Relaxed structures: amorphous Ge12As11Te42.4S34.6

A learned potential made each cell by melting and quenching, and set its density. DFT then relaxed only the atoms.

A cell of the glass (As8Ge10S28Te34), relaxed in r2SCAN-D3:
80
Lattice="13.6362 0 0 0 13.6362 0 0 0 13.6362" pbc="T T T"
S 7.063 10.008 -0.001
As 2.548 11.888 0.572
S 13.049 0.409 0.767
Ge 5.493 11.251 0.999
Te 7.911 5.901 1.31
Te 8.12 13.459 1.368
Te 12.185 6.158 1.518
Te 4.534 2.527 1.558
S 3.699 10.199 1.725
Te 10.133 11.552 1.656
As 4.038 5.901 1.808
S 2.061 7.082 2.064
As 7.816 2.803 2.183
Te 0.478 3.143 2.568
Te 11.698 8.67 2.558
As 11.89 13.31 2.615
S 10.121 3.009 2.717
Ge 10.066 5.245 2.72
S 6.463 12.335 2.72
Te 6.166 7.374 2.811
S 0.086 11.862 2.886
Te 2.489 1.361 3.027
S 6.73 2.682 3.977
Te 1.393 7.211 4.343
S 0.045 10.913 4.694
S 10.295 5.687 4.891
Ge 10.74 7.899 4.868
Te 0.455 4.615 4.989
S 4.538 8.769 5.106
S 3.4 12.392 5.136
Te 4.627 5.113 5.336
Te 0.059 1.21 5.421
Te 8.453 8.994 5.418
Te 8.889 0.601 5.671
Te 10.661 12.19 6.009
Te 2.685 3.365 6.217
Ge 1.456 11.952 6.186
Ge 4.086 10.606 6.29
S 12.262 8.192 6.484
Te 7.815 6.552 6.688
Te 10.214 2.698 6.842
As 4.12 7.248 6.798
S 6.028 11.021 7.301
S 0.556 13.496 7.436
S 2.232 10.25 7.479
Te 5.161 1.2 7.664
S 6.01 7.369 8.043
Te 11.543 6.596 8.202
Te 9.769 10.749 8.168
Te 0.407 5.498 8.459
S 7.387 4.118 8.893
S 3.848 13.331 9.015
As 8.949 2.47 9.134
Ge 5.307 11.668 9.308
Ge 5.665 2.877 9.587
S 3.997 4.331 10.082
Te 11.392 11.522 10.237
Te 1.56 7.24 10.266
Te 10.768 3.906 10.402
Te 8.218 8.162 10.542
S 7.105 12.198 10.527
S 4.695 9.902 10.554
S 1.599 11.872 10.714
Te 13.549 1.921 10.904
As 12.298 8.618 11.412
Ge 6.764 10.131 11.43
Te 9.919 13.398 11.645
Te 6.413 1.637 11.741
Te 2.017 0.433 11.792
S 13.634 6.825 12.022
Ge 4.369 4.438 12.295
As 1.799 10.354 12.352
S 6.507 3.884 12.626
Te 10.037 7.811 12.553
Ge 11.793 1.191 12.684
Te 10.377 3.381 13.116
S 4.132 6.475 13.207
S 3.022 2.965 13.281
Te 12.976 10.325 13.301
S 4.474 12.658 13.254

A cell of the glass (As10Ge9S28Te34), relaxed in r2SCAN-D3:
81
Lattice="13.6831 0 0 0 13.6831 0 0 0 13.6831" pbc="T T T"
S 12.484 3.162 0.017
Te 3.118 7.196 0.14
S 11.147 0.168 0.411
Te 11.839 6.944 0.424
As 12.005 9.751 0.433
Te 6.322 11.198 0.405
S 6.331 3.874 0.491
Te 9.139 8.004 1.271
Te 1.068 0.086 1.539
Ge 12.579 1.487 1.492
As 4.232 4.269 1.459
S 9.565 4.493 1.757
S 8.295 1.067 1.931
Ge 7.768 3.227 2.075
Te 4.647 0.295 2.203
Te 1.916 7.829 2.642
S 12.517 10.237 2.569
Te 5.718 9.562 2.667
Te 12.797 6.077 2.897
S 8.973 11.488 2.905
Te 3.137 10.298 2.973
Ge 11.098 4.13 3.362
Te 3.425 2.458 3.452
S 11.916 2.061 3.58
Ge 10.542 10.037 3.588
S 9.656 8.032 3.662
Ge 7.529 1.036 4.015
S 7.118 3.221 4.214
S 5.831 13.31 4.195
Te 1.848 0.352 4.844
Ge 8.926 11.925 5.087
S 0.863 3.993 5.193
Te 4.318 5.385 5.279
S 10.282 4.836 5.351
S 9.036 0.411 5.528
S 10.816 10.879 5.672
Te 1.324 7.797 5.938
Te 5.291 7.828 5.922
S 7.164 10.948 6.104
As 0.515 2.087 6.402
As 2.042 5.372 6.657
Te 1.043 11.613 6.718
Te 5.332 2.318 6.893
Te 10.358 3.173 7.061
Te 13.068 7.907 7.897
S 7.113 5.283 7.974
S 2.008 2.623 8.067
Ge 8.026 10.919 8.142
Te 4.811 13.643 8.137
As 6.04 7.234 8.431
S 9.285 9.124 8.442
Te 12.489 12.149 8.382
Te 2.884 10.774 8.623
S 9.102 12.823 8.651
Te 12.197 4.448 8.761
As 5.831 3.771 9.065
As 2.52 0.725 9.239
Te 3.884 6.249 9.5
S 6.575 10.958 9.841
Te 8.129 2.607 9.916
Te 1.476 8.601 9.919
Te 13.118 2.247 10.156
S 13.613 12.375 10.47
Ge 8.164 12.363 10.639
S 3.387 2.225 10.733
Te 9.803 5.442 10.739
Ge 9.259 9.063 10.694
S 11.039 1.369 10.906
Te 11.484 7.718 10.956
Te 4.106 9.028 11.24
As 13.246 10.25 11.161
Te 7.772 7.264 11.828
S 9.575 11.014 11.778
Te 7.445 0.822 11.923
Te 0.962 6.45 12.362
S 1.249 0.461 12.79
Te 3.981 11.433 12.785
As 3.288 1.443 12.863
As 10.55 2.111 13.042
S 0.359 10.299 13.282
S 2.936 3.635 13.443

A cell of the glass (As8Ge10S28Te34), relaxed in r2SCAN-D3:
80
Lattice="13.6362 0 0 0 13.6362 0 0 0 13.6362" pbc="T T T"
S 9.439 10.242 0.326
Te 3.297 13.224 0.304
Te 4.658 5.287 0.49
S 11.038 6.177 1.044
S 7.488 13.355 0.957
Te 12.229 2.877 1.249
S 7.381 7.067 1.507
Te 2.522 8.153 2.196
As 0.564 1.608 2.412
Ge 9.411 6.849 2.376
Ge 9.103 10.368 2.51
S 2.01 3.397 2.638
Te 0.291 11.715 2.743
S 6.867 10.378 2.794
Te 3.086 12.082 2.757
As 6.43 12.549 2.819
S 5.474 2.312 2.9
Te 13.533 8.356 2.925
Te 12.499 5.707 2.993
S 10.129 12.165 3.345
As 6.712 5.862 3.362
S 10.073 8.672 3.556
As 3.389 2.1 3.89
S 8.875 5.3 3.874
Ge 8.328 12.959 4.416
S 8.628 1.556 4.451
Te 12.757 1.621 4.597
S 3.39 5.888 4.647
S 6.316 7.76 4.565
Ge 6.506 2.015 4.866
Te 13.583 11.349 5.448
Te 3.546 9.516 5.534
Ge 3.786 3.891 5.584
S 5.241 0.361 5.76
Te 0.314 5.397 6.016
As 4.687 7.189 6.024
Te 0.853 0.284 6.247
Te 6.278 4.035 6.461
As 1.308 8.715 6.735
Te 7.903 11.903 6.77
Te 10.149 3.472 6.935
Te 8.6 7.893 7.002
Te 1.847 3.395 7.258
Te 11.072 8.962 7.449
Te 11.866 5.49 7.737
Te 10.332 11.623 7.909
Te 4.981 1.088 8.113
S 0.78 10.276 8.307
S 2.292 7.395 8.399
S 8.378 6.175 8.664
Te 5.006 10.333 8.82
Te 3.501 12.605 8.923
S 7.994 2.052 9.528
Ge 10.119 2.781 9.455
S 11.422 0.969 9.557
As 1.619 8.9 9.942
Te 13.35 7.17 10.547
Ge 7.76 7.013 10.641
S 8.423 9.175 10.738
S 5.011 3.813 10.798
Te 2.581 3.941 10.781
S 5.568 7.419 10.923
Ge 6.232 9.563 10.999
S 0.88 0.187 11.134
S 13.243 3.563 11.141
Te 12.436 11.064 11.081
Ge 12.68 1.469 11.34
S 8.516 12.452 11.326
Te 10.676 4.552 11.362
Te 7.773 1.174 11.722
S 8.379 5.449 12.041
Te 11.919 8.708 12.348
S 2.586 11.383 12.527
As 0.454 12.281 12.74
Te 5.355 2.901 13.026
S 5.859 10.484 13.01
Te 2.051 5.393 13.142
Te 2.448 8.22 13.119
Ge 7.781 11.591 13.234
Te 11.408 0.667 13.472

A cell of the glass (As10Ge10S28Te35), relaxed in r2SCAN-D3:
83
Lattice="13.7955 0 0 0 13.7955 0 0 0 13.7955" pbc="T T T"
Te 5.824 6.626 0.058
Te 3.271 9.816 0.099
S 13.368 11.017 0.206
Te 8.031 8.455 0.284
S 9.36 11.846 0.261
S 6.006 13.448 0.397
Te 1.704 12.073 0.598
Ge 8.197 13.701 0.656
Te 1.025 7.098 0.894
S 11.731 1.174 0.98
S 3.081 1.218 1.246
As 0.616 4.532 1.188
Ge 3.694 3.415 1.335
S 9.398 3.996 1.354
As 10.985 5.626 1.474
S 11.281 8.902 1.466
Ge 5.1 0.841 2.083
As 12.943 10.213 2.266
S 5.657 2.973 2.424
Ge 9.645 11.838 2.498
S 12.64 4.594 2.677
Te 5.05 7.092 2.671
S 8.804 0.139 2.783
S 2.209 4.314 2.788
Te 4.602 9.858 2.794
S 9.8 6.403 3.254
S 11.727 11.88 3.312
Te 8.298 9.813 3.487
As 10.62 8.495 3.594
S 5.119 13.069 3.679
Te 13.603 1.842 4.161
Te 1.269 7.383 4.488
Te 1.308 11.552 4.671
Te 7.03 4.984 4.992
Te 1.812 0.34 5.365
Te 7.714 2.446 5.531
S 7.901 12.655 5.74
Te 5.31 9.582 5.838
Ge 5.808 13.426 5.803
Te 13.785 3.874 6.018
Te 3.412 6.682 5.978
Te 10.902 0.95 6.191
Te 2.65 3.918 6.499
Te 13.354 8.23 6.497
Te 10.488 5.475 6.591
S 5.714 1.647 6.71
S 8.13 6.212 6.757
Te 1.116 10.383 7.203
Te 4.361 11.738 7.175
As 8.943 13.525 7.552
As 12.213 13.044 7.714
S 10.361 11.731 7.771
Te 7.805 9.394 8.429
S 3.269 0.773 8.69
Te 4.922 4.455 9.01
S 13.423 2.01 9.074
Te 11.101 6.049 9.186
S 8.815 2.78 9.268
Te 6.075 7.559 9.593
As 4.179 9.334 9.611
As 11.715 0.708 9.684
Te 12.532 9.784 9.721
Te 7.216 11.612 9.832
Ge 1.418 1.006 9.924
Ge 4.094 2.278 10.147
Ge 6.95 3.449 10.313
Te 2.432 7.551 10.385
Ge 9.826 4.263 10.603
S 0.934 12.761 10.645
S 5.935 1.667 11.212
S 2.271 2.442 11.412
As 0.754 9.208 11.46
As 12.689 13.102 11.506
Te 9.178 7.933 11.593
Te 10.623 10.271 11.633
S 7.975 4.848 11.746
Te 5.059 10.772 11.736
S 11.434 3.588 12.04
Te 13.215 7.224 12.453
S 8.658 1.418 12.881
Te 13.6 1.064 13.302
S 3.764 4.594 13.355
Ge 10.345 2.584 13.722

A cell of the glass (As8Ge10S28Te34), relaxed in r2SCAN-D3:
80
Lattice="13.6362 0 0 0 13.6362 0 0 0 13.6362" pbc="T T T"
S 0.267 7.594 0.141
Te 10.749 1.764 1.109
Te 6.827 11.407 1.197
Te 4.431 2.8 1.442
Ge 1.919 8.486 1.389
As 11.946 10.361 1.493
Te 7.258 2.327 1.775
S 9.684 5.379 1.909
S 3.112 6.899 2.316
Te 1.057 2.339 2.427
Te 13.186 4.792 2.451
Te 12.436 13.6 2.522
Te 4.502 10.843 2.593
S 11.714 8.502 2.783
S 10.746 11.827 2.764
S 2.375 13.498 2.813
S 1.341 10.024 2.919
As 10.878 3.722 2.954
Te 5.08 8.196 3.119
Te 7.459 0.027 3.382
S 6.183 5.284 3.403
Ge 8.318 5.93 3.575
S 8.349 8.122 4.051
Ge 13.41 8.99 4.135
As 13.288 1.815 4.603
Ge 2.944 0.6 4.731
S 4 2.575 4.723
S 0.257 7.051 5.135
S 8.703 4.654 5.361
As 6.447 4.725 5.639
S 12.972 10.649 5.614
Te 8.344 11.624 5.749
Te 9.597 1.039 5.837
S 4.477 13.124 5.919
S 1.053 0.869 5.994
As 5.542 1.511 6.073
Ge 7.666 8.035 6.196
S 2.683 9.158 6.157
S 5.929 6.715 6.612
S 6.676 9.982 6.571
Te 12.127 4.326 6.891
As 1.332 7.704 7.02
S 9.551 7.461 7.289
Te 12.818 9.394 7.673
Te 7.832 13.434 7.83
Te 11.021 2.058 8.079
Te 0.825 4.249 8.248
Te 4.128 1.708 8.313
Te 3.386 10.291 8.356
S 7.654 4.289 8.476
S 4.2 4.081 8.728
Ge 8.697 6.22 8.964
Te 13.53 13.191 8.994
Ge 0.923 10.794 9.173
S 7.359 7.744 9.88
S 6.536 11.796 9.889
As 6.024 4.231 10.085
As 5.451 6.688 10.355
Te 10 13.068 10.396
Ge 0.317 5.645 10.467
Te 10.379 5.14 10.569
Te 11.994 7.38 10.572
S 2.163 6.95 10.652
Te 4.363 11.721 10.857
S 12.492 2.374 11.047
S 0.142 10.039 11.15
Te 7.579 0.433 11.431
Ge 13.238 0.279 11.486
Te 3.593 0.823 11.453
Ge 1.456 8.49 12.103
S 11.461 12.877 12.408
Te 13.391 4.04 12.546
Te 3.948 4.006 12.732
Te 6.643 9.544 12.715
Te 8.28 2.816 12.799
Te 5.308 6.576 13.013
Te 10.409 9.702 13.121
Te 1.599 13.565 13.104
S 2.938 9.583 13.363
Te 8.521 7.761 13.635

A cell of the glass (As10Ge9S28Te34), relaxed in r2SCAN-D3:
81
Lattice="13.6831 0 0 0 13.6831 0 0 0 13.6831" pbc="T T T"
Te 8.626 0.306 0.154
As 1.668 2.97 0.355
Te 7.946 4.201 0.522
S 11.715 7.874 0.758
S 4.04 7.888 1.228
S 2.725 10.971 1.257
Te 4.348 0.815 1.374
As 10.826 1.198 1.37
S 11.248 4.411 1.699
As 9.782 7.586 1.927
S 6.123 11.01 1.988
Te 11.858 12.518 2.013
S 9.449 9.836 2.112
S 0.588 2.481 2.307
Ge 4.298 9.816 2.377
Te 6.546 1.834 2.712
S 0.711 6.16 2.689
Ge 12.742 7.707 2.728
Ge 13.175 4.332 2.826
Ge 7.552 9.832 3.24
S 6.8 7.724 3.276
S 9.897 1.712 3.393
Te 0.218 9.877 3.465
As 10.314 3.938 3.726
S 10.94 7.217 3.916
Te 2.528 13.124 4.16
S 12.604 13.267 4.153
Te 5.047 3.46 4.535
S 3.848 9.636 4.526
Te 8.465 12.899 4.695
S 12.342 3.883 4.829
Te 5.328 7.77 5.24
S 4.71 13.284 5.154
Te 7.245 4.943 5.327
S 7.636 10.7 5.302
Te 1.672 1.71 5.478
Ge 10.955 12.638 5.562
Ge 12.901 9.748 5.826
S 10.826 10.459 6.125
Te 2.73 5.366 6.22
S 13.026 7.581 6.368
Te 9.129 7.563 6.8
Te 8.596 3.337 7.129
S 0.536 11.015 7.085
S 11.606 0.256 7.307
As 4.326 12.718 7.298
As 6.271 0.611 7.7
Te 0.449 4.353 7.707
Te 2.202 0.59 7.898
As 11.477 7.004 7.896
Te 4.508 5.951 8.204
Te 3.89 8.666 8.186
Te 4.847 2.572 8.782
S 1.653 8.242 9.025
Ge 12.98 10.946 8.955
As 11.032 12.495 8.953
Te 7.778 7.482 9.324
Te 8.256 10.229 9.335
S 7.319 13.49 9.537
Te 7.311 3.852 9.575
Te 11.561 3.918 9.838
S 1.497 4.628 9.863
Te 11.879 8.749 9.874
As 6.124 11.616 10.1
S 0.847 11.458 10.53
As 0.164 3.068 10.86
Ge 1.721 9.424 10.888
Te 11.994 13.645 11.125
Te 3.151 1.256 11.213
Te 10.192 1.994 11.478
S 3.801 9.725 11.654
Te 9.024 11.661 12.184
S 6.582 11.517 12.304
Te 9.165 6.065 12.435
Te 6.806 7.443 12.408
Te 5.587 1.511 12.629
Te 5.68 4.513 12.638
S 0.913 8.443 12.754
S 13.646 4.003 12.901
Te 1.493 0.455 13.328
Ge 2.828 9.185 13.596
